Relaxed structures: BaRhO6I

Shear strain was applied to BaRhO6I between [11-20] and [0001]. The strain is the decrease of the right angle between them, in hundredths of a radian. Indices refer to the conventional cell of the ordered crystal (P312). Only the atoms relaxed in the strained cells.

BaRhO6I (P312), relaxed in r2SCAN+D3(BJ) (our DFT code):
{"group": "P312", "cell": {"a": 5.224, "c": 5.772}, "sites": [["Ba", "1a", 0, 0, 0], ["I", "1f", "2/3", "1/3", 0.5], ["O", "6l", 0.3812, 0.017, 0.6867], ["Rh", "1d", "1/3", "2/3", 0.5]]}

BaRhO6I (P312), relaxed in SCAN+rVV10 (VASP):
{"group": "P312", "cell": {"a": 5.228, "c": 5.755}, "sites": [["Ba", "1a", 0, 0, 0], ["I", "1f", "2/3", "1/3", 0.5], ["O", "6l", 0.3804, 0.0155, 0.6875], ["Rh", "1d", "1/3", "2/3", 0.5]]}

BaRhO6I (P312), +2.25% shear strain between [11-20] and [0001], relaxed in r2SCAN (our DFT code):
{"group": "C2", "cell": {"a": 5.235, "b": 9.067, "c": 5.804, "beta": 91.29}, "sites": [["Ba", "2a", 0, 0.9999, 0], ["I", "2b", 0, 0.6664, 0.5], ["O", "4c", 0.1232, 0.5085, 0.3137], ["O", "4c", 0.169, 0.8092, 0.3147], ["O", "4c", 0.1948, 0.1824, 0.3144], ["Rh", "2b", 0, 0.3334, 0.5]]}

BaRhO6I (P312), +2.25% shear strain between [11-20] and [0001], relaxed in PBEsol (our DFT code):
{"group": "C2", "cell": {"a": 5.237, "b": 9.071, "c": 5.741, "beta": 91.29}, "sites": [["Ba", "2a", 0, 0.9999, 0], ["I", "2b", 0, 0.6664, 0.5], ["O", "4c", 0.1239, 0.5044, 0.311], ["O", "4c", 0.1749, 0.8115, 0.312], ["O", "4c", 0.1884, 0.1842, 0.3116], ["Rh", "2b", 0, 0.3334, 0.5]]}

BaRhO6I (P312), +2.25% shear strain between [11-20] and [0001], relaxed in SCAN+rVV10 (VASP):
{"group": "C2", "cell": {"a": 5.228, "b": 9.055, "c": 5.756, "beta": 91.29}, "sites": [["Ba", "2a", 0, 0.9999, 0], ["I", "2b", 0, 0.6664, 0.5], ["O", "4c", 0.1233, 0.5077, 0.3118], ["O", "4c", 0.1701, 0.8096, 0.3129], ["O", "4c", 0.1937, 0.1828, 0.3125], ["Rh", "2b", 0, 0.3335, 0.5]]}

BaRhO6I (P312), +4.5% shear strain between [11-20] and [0001], relaxed in r2SCAN (our DFT code):
{"group": "C2", "cell": {"a": 5.236, "b": 9.067, "c": 5.805, "beta": 92.58}, "sites": [["Ba", "2a", 0, 0.9997, 0], ["I", "2b", 0, 0.6661, 0.5], ["O", "4c", 0.1189, 0.5085, 0.3131], ["O", "4c", 0.1645, 0.8091, 0.3151], ["O", "4c", 0.1904, 0.1827, 0.3145], ["Rh", "2b", 0, 0.3335, 0.5]]}

BaRhO6I (P312), +4.5% shear strain between [11-20] and [0001], relaxed in PBEsol (our DFT code):
{"group": "C2", "cell": {"a": 5.238, "b": 9.071, "c": 5.742, "beta": 92.58}, "sites": [["Ba", "2a", 0, 0.9997, 0], ["I", "2b", 0, 0.6661, 0.5], ["O", "4c", 0.1196, 0.5044, 0.3104], ["O", "4c", 0.1704, 0.8114, 0.3124], ["O", "4c", 0.184, 0.1845, 0.3117], ["Rh", "2b", 0, 0.3335, 0.5]]}

BaRhO6I (P312), +4.5% shear strain between [11-20] and [0001], relaxed in SCAN+rVV10 (VASP):
{"group": "C2", "cell": {"a": 5.229, "b": 9.055, "c": 5.757, "beta": 92.58}, "sites": [["Ba", "2a", 0, 0.9996, 0], ["I", "2b", 0, 0.6662, 0.5], ["O", "4c", 0.1192, 0.5077, 0.3112], ["O", "4c", 0.1656, 0.8094, 0.3133], ["O", "4c", 0.1893, 0.1832, 0.3126], ["Rh", "2b", 0, 0.3337, 0.5]]}

BaRhO6I (P312), +6.75% shear strain between [11-20] and [0001], relaxed in r2SCAN (our DFT code):
{"group": "C2", "cell": {"a": 5.238, "b": 9.067, "c": 5.807, "beta": 93.87}, "sites": [["Ba", "2a", 0, 0.9994, 0], ["I", "2b", 0, 0.666, 0.5], ["O", "4c", 0.1144, 0.5086, 0.3124], ["O", "4c", 0.1599, 0.8089, 0.3155], ["O", "4c", 0.186, 0.183, 0.3145], ["Rh", "2b", 0, 0.3336, 0.5]]}

BaRhO6I (P312), +6.75% shear strain between [11-20] and [0001], relaxed in PBEsol (our DFT code):
{"group": "C2", "cell": {"a": 5.24, "b": 9.071, "c": 5.744, "beta": 93.87}, "sites": [["Ba", "2a", 0, 0.9994, 0], ["I", "2b", 0, 0.6659, 0.5], ["O", "4c", 0.1151, 0.5045, 0.3097], ["O", "4c", 0.1658, 0.8112, 0.3127], ["O", "4c", 0.1796, 0.1849, 0.3117], ["Rh", "2b", 0, 0.3336, 0.5]]}

BaRhO6I (P312), +6.75% shear strain between [11-20] and [0001], relaxed in r2SCAN+D3(BJ) (our DFT code):
{"group": "C2", "cell": {"a": 5.227, "b": 9.048, "c": 5.775, "beta": 93.87}, "sites": [["Ba", "2a", 0, 0.9993, 0], ["I", "2b", 0, 0.6659, 0.5], ["O", "4c", 0.1147, 0.5085, 0.3114], ["O", "4c", 0.1599, 0.8089, 0.3145], ["O", "4c", 0.186, 0.1831, 0.3135], ["Rh", "2b", 0, 0.3336, 0.5]]}

BaRhO6I (P312), +6.75% shear strain between [11-20] and [0001], relaxed in SCAN+rVV10 (VASP):
{"group": "C2", "cell": {"a": 5.231, "b": 9.055, "c": 5.759, "beta": 93.87}, "sites": [["Ba", "2a", 0, 0.9993, 0], ["I", "2b", 0, 0.666, 0.5], ["O", "4c", 0.1148, 0.5077, 0.3105], ["O", "4c", 0.1611, 0.8092, 0.3136], ["O", "4c", 0.1849, 0.1836, 0.3126], ["Rh", "2b", 0, 0.3338, 0.5]]}
